Relaxed point defects in PtGe2 (Pnnm)

Each is one defect in a periodic cell, named by the atoms that it adds and removes. Nearby atoms may have rearranged, and its site needn't be the most stable one. Unless it was free, the lattice is the bulk crystal's, which may come from another functional.

As in place of one Ge atom (AsGe31Pt16), relaxed in r2SCAN:
48
Lattice="-5.7629 -6.2266 5.9234 5.7629 -6.2266 5.9234 5.7629 6.2266 5.9234" pbc="T T T"
Ge -0.979 -2.331 2.976
Pt 0.003 -0.012 2.986
Ge 3.86 0.795 4.444
Pt 2.903 -3.119 4.453
Ge 1.925 -0.793 4.452
Pt 2.891 3.119 4.46
Pt -5.752 -6.223 5.923
Pt -0.008 -6.225 5.923
Ge 0.969 -3.903 5.923
Ge -0.983 -2.327 5.923
Ge 4.795 -2.287 5.923
Ge 4.814 3.921 5.923
Ge -3.855 -7.028 7.416
Ge 1.915 -7.014 7.396
Ge -1.924 -5.439 7.406
Ge 3.859 -5.446 7.411
Pt 2.903 -3.119 7.393
Ge 1.925 -0.793 7.395
Ge 3.86 0.795 7.403
Pt 2.891 3.119 7.386
Ge -0.966 -8.547 8.874
Pt -0.002 -6.223 8.869
Ge 0.97 -3.902 8.865
Ge 6.725 -3.917 8.937
Ge -0.979 -2.331 8.87
Ge 4.797 -2.32 8.896
Pt 0.003 -0.012 8.861
Pt 5.761 0.003 8.901
Ge 6.733 2.325 8.905
Pt 2.854 -9.343 10.347
Ge 1.913 -7.007 10.353
Ge 3.846 -5.435 10.364
Pt 2.875 -3.116 10.353
Ge 1.908 -0.802 10.354
Ge 7.678 -0.788 10.374
Ge 3.839 0.787 10.364
Ge 9.622 0.781 10.359
As 0.962 -10.108 11.847
Pt 0.014 -6.222 11.847
Pt 5.755 -6.231 11.847
Ge 0.978 -3.905 11.847
Ge 6.723 -3.901 11.847
Ge 4.784 -2.324 11.847
Pt 2.854 -9.343 13.346
Ge 1.913 -7.007 13.341
Ge 3.846 -5.435 13.33
Pt 2.875 -3.116 13.341
Ge 6.725 -3.917 14.757
